Relaxed crystal structures

CaNiIn2O5 (Cmcm), relaxed in r2SCAN+U:
{"group": "Cmcm", "cell": {"a": 4.106, "b": 5.167, "c": 22.017}, "sites": [["Ca", "4a", 0, 0, 0], ["Ni", "4c", 0, 0.186, 0.25], ["In", "8f", 0, 0.2926, 0.6431], ["O", "4c", 0, 0.6091, 0.25], ["O", "8f", 0, 0.1153, 0.162], ["O", "8f", 0, 0.3815, 0.5552]]}

CaNiIn2O5 (Cmcm), relaxed in r2SCAN+U:
{"group": "Cmcm", "cell": {"a": 3.158, "b": 10.344, "c": 13.172}, "sites": [["Ca", "4c", 0, 0.5204, 0.25], ["Ni", "4a", 0, 0, 0], ["In", "8f", 0, 0.2703, 0.1092], ["O", "4c", 0, 0.1786, 0.25], ["O", "8f", 0, 0.3611, 0.5454], ["O", "8f", 0, 0.0895, 0.6365]]}

CaNiIn2O5 (Pbam), relaxed in r2SCAN+U:
{"group": "Pbam", "cell": {"a": 10.338, "b": 13.202, "c": 3.157}, "sites": [["Ca", "4g", 0.256, 0.3822, 0], ["Ni", "2a", 0, 0, 0], ["Ni", "2d", 0, 0.5, 0.5], ["In", "4g", 0.9751, 0.2906, 0], ["In", "4h", 0.2191, 0.1162, 0.5], ["O", "4h", 0.13, 0.9725, 0.5], ["O", "4g", 0.366, 0.0597, 0], ["O", "4h", 0.3376, 0.2509, 0.5], ["O", "4g", 0.0862, 0.154, 0], ["O", "4h", 0.086, 0.3633, 0.5]]}

CaNiIn2O5 (P2/m), relaxed in r2SCAN+U:
{"group": "P2/m", "cell": {"a": 11.099, "b": 3.154, "c": 6.187, "beta": 94.43}, "sites": [["Ca", "2n", 0.2245, 0.5, 0.2788], ["Ni", "1a", 0, 0, 0], ["Ni", "1c", 0, 0, 0.5], ["In", "1d", 0.5, 0, 0], ["In", "1h", 0.5, 0.5, 0.5], ["In", "2n", 0.2016, 0.5, 0.7777], ["O", "2n", -0.0001, 0.5, 0.7501], ["O", "2n", 0.3993, 0.5, 0.8209], ["O", "2m", 0.4035, 0, 0.3155], ["O", "2m", 0.1836, 0, 0.0113], ["O", "2m", 0.1837, 0, 0.5396]]}

CaNiIn2O5 (C2/m), relaxed in r2SCAN+U:
{"group": "C2/m", "cell": {"a": 10.376, "b": 3.158, "c": 13.936, "beta": 110.11}, "sites": [["Ca", "4i", 0.7928, 0, 0.297], ["Ni", "4i", 0.1608, 0, 0.0507], ["In", "4i", 0.4768, 0, 0.1549], ["In", "4i", 0.6064, 0, 0.4408], ["O", "2b", 0, 0.5, 0], ["O", "2c", 0, 0, 0.5], ["O", "4i", 0.8171, 0, 0.0908], ["O", "4i", 0.1301, 0, 0.1847], ["O", "4i", 0.451, 0, 0.2974], ["O", "4i", 0.2321, 0, 0.4091]]}

CaNiIn2O5 (C2/m), relaxed in r2SCAN+U:
{"group": "C2/m", "cell": {"a": 10.389, "b": 3.162, "c": 52.183, "beta": 92.01}, "sites": [["Ca", "4i", 0.5507, 0, 0.1442], ["Ca", "4i", 0.3418, 0, 0.246], ["Ca", "4i", 0.5864, 0, 0.3476], ["Ca", "4i", 0.3776, 0, 0.4492], ["Ni", "4i", 0.8661, 0, 0.0117], ["Ni", "4i", 0.5974, 0, 0.0351], ["Ni", "4i", 0.3294, 0, 0.0579], ["Ni", "4i", 0.0595, 0, 0.0823], ["In", "4i", 0.7953, 0, 0.1088], ["In", "4i", 0.8097, 0, 0.1804], ["In", "4i", 0.0823, 0, 0.21], ["In", "4i", 0.0952, 0, 0.2819], ["In", "4i", 0.833, 0, 0.3116], ["In", "4i", 0.8457, 0, 0.3835], ["In", "4i", 0.1184, 0, 0.4132], ["In", "4i", 0.1311, 0, 0.4851], ["O", "2b", 0, 0.5, 0], ["O", "2d", 0, 0.5, 0.5], ["O", "4i", 0.2315, 0, 0.0232], ["O", "4i", 0.9641, 0, 0.0468], ["O", "4i", 0.6957, 0, 0.0699], ["O", "4i", 0.4239, 0, 0.093], ["O", "4i", 0.1572, 0, 0.116], ["O", "4i", 0.8931, 0, 0.1445], ["O", "4i", 0.168, 0, 0.1723], ["O", "4i", 0.4459, 0, 0.1953], ["O", "4i", 0.724, 0, 0.218], ["O", "4i", -0.0005, 0, 0.246], ["O", "4i", 0.7341, 0, 0.274], ["O", "4i", 0.4641, 0, 0.2968], ["O", "4i", 0.1941, 0, 0.3196], ["O", "4i", 0.9287, 0, 0.3476], ["O", "4i", 0.204, 0, 0.3756], ["O", "4i", 0.482, 0, 0.3984], ["O", "4i", 0.7601, 0, 0.4212], ["O", "4i", 0.0354, 0, 0.4492], ["O", "4i", 0.77, 0, 0.4772]]}

CaNiIn2O5 (Pbam), relaxed in r2SCAN+U:
{"group": "Pbam", "cell": {"a": 10.486, "b": 13.077, "c": 3.147}, "sites": [["Ca", "4g", 0.247, 0.3744, 0], ["In", "2a", 0, 0, 0], ["In", "2d", 0, 0.5, 0.5], ["In", "4g", 0.9692, 0.2804, 0], ["Ni", "4h", 0.2199, 0.1176, 0.5], ["O", "4h", 0.1403, 0.9728, 0.5], ["O", "4g", 0.3701, 0.0592, 0], ["O", "4h", 0.3335, 0.2506, 0.5], ["O", "4g", 0.0949, 0.1515, 0], ["O", "4h", 0.0845, 0.3539, 0.5]]}

CaNiIn2O5 (Pnma), relaxed in r2SCAN+U:
{"group": "Pbnm", "cell": {"a": 10.505, "b": 13.036, "c": 6.287}, "sites": [["Ca", "4c", 0.2346, 0.3717, 0.25], ["Ca", "4c", 0.2465, 0.37, 0.75], ["In", "4c", 0.0015, 0.0048, 0.25], ["Ni", "4b", 0, 0.5, 0], ["Ni", "4c", 0.9715, 0.295, 0.25], ["In", "4c", 0.974, 0.2856, 0.75], ["In", "8d", 0.2313, 0.1179, -0.0002], ["O", "8d", 0.1371, 0.9693, 0.0007], ["O", "4c", 0.3655, 0.0568, 0.25], ["O", "4c", 0.3661, 0.0603, 0.75], ["O", "8d", 0.3412, 0.2536, 0.9972], ["O", "4c", 0.0945, 0.1564, 0.25], ["O", "4c", 0.0933, 0.1503, 0.75], ["O", "8d", 0.079, 0.3595, 0.0006]]}

SrNiIn2O5 (C2/m), relaxed in r2SCAN+U:
{"group": "C2/m", "cell": {"a": 10.486, "b": 3.228, "c": 14.142, "beta": 109.76}, "sites": [["Sr", "4i", 0.7929, 0, 0.2949], ["Ni", "4i", 0.1596, 0, 0.0485], ["In", "4i", 0.4763, 0, 0.1512], ["In", "4i", 0.6081, 0, 0.4422], ["O", "2b", 0, 0.5, 0], ["O", "2c", 0, 0, 0.5], ["O", "4i", 0.8171, 0, 0.0901], ["O", "4i", 0.1237, 0, 0.1773], ["O", "4i", 0.4657, 0, 0.2966], ["O", "4i", 0.2313, 0, 0.4127]]}

SrNiIn2O5 (Pbam), relaxed in r2SCAN+U:
{"group": "Pbam", "cell": {"a": 10.534, "b": 13.396, "c": 3.222}, "sites": [["Sr", "4g", 0.254, 0.382, 0], ["Ni", "2a", 0, 0, 0], ["Ni", "2d", 0, 0.5, 0.5], ["In", "4g", 0.9699, 0.294, 0], ["In", "4h", 0.2143, 0.119, 0.5], ["O", "4h", 0.1242, 0.979, 0.5], ["O", "4g", 0.3614, 0.0607, 0], ["O", "4h", 0.3377, 0.2477, 0.5], ["O", "4g", 0.0865, 0.1603, 0], ["O", "4h", 0.0752, 0.3644, 0.5]]}

CaNiIn2O5 (Pmc21), relaxed in r2SCAN+U:
{"group": "Pmc2_1", "cell": {"a": 3.151, "b": 13.163, "c": 20.814}, "sites": [["Ca", "2a", 0, 0.2507, 0.252], ["Ca", "2a", 0, 0.2394, 0.7418], ["Ca", "2a", 0, 0.4727, 0.0037], ["Ca", "2a", 0, 0.0125, 1.0015], ["Ni", "2b", 0.5, 0.2475, -0.0029], ["Ni", "2b", 0.5, 0.3704, 0.1258], ["Ni", "2b", 0.5, 0.128, 0.8725], ["Ni", "2a", 0, 0.8721, 0.1168], ["In", "2b", 0.5, 0.7546, 0.0046], ["In", "2a", 0, 0.6298, 0.8853], ["In", "2b", 0.5, 0.9893, 0.2334], ["In", "2b", 0.5, 0.5098, 0.7621], ["In", "2a", 0, 0.1656, 0.1147], ["In", "2a", 0, 0.3324, 0.881], ["In", "2a", 0, 0.5874, 0.1343], ["In", "2a", 0, 0.9168, 0.8642], ["O", "2a", 0, 0.3138, 0.064], ["O", "2a", 0, 0.1877, 0.934], ["O", "2a", 0, 0.4335, 0.1956], ["O", "2a", 0, 0.0655, 0.8047], ["O", "2a", 0, 0.0304, 0.1699], ["O", "2a", 0, 0.4767, 0.8303], ["O", "2a", 0, 0.7174, 0.0728], ["O", "2a", 0, 0.7837, 0.9294], ["O", "2b", 0.5, 0.2373, 0.1722], ["O", "2b", 0.5, 0.263, 0.8245], ["O", "2b", 0.5, 0.1217, 0.0501], ["O", "2b", 0.5, 0.378, 0.9465], ["O", "2b", 0.5, 0.5078, 0.084], ["O", "2b", 0.5, 0.9909, 0.9166], ["O", "2b", 0.5, 0.6261, 0.2029], ["O", "2b", 0.5, 0.8735, 0.7963], ["O", "2b", 0.5, 0.8474, 0.183], ["O", "2b", 0.5, 0.6564, 0.8141], ["O", "2b", 0.5, 0.8993, 0.0508], ["O", "2b", 0.5, 0.6004, 0.9538]]}
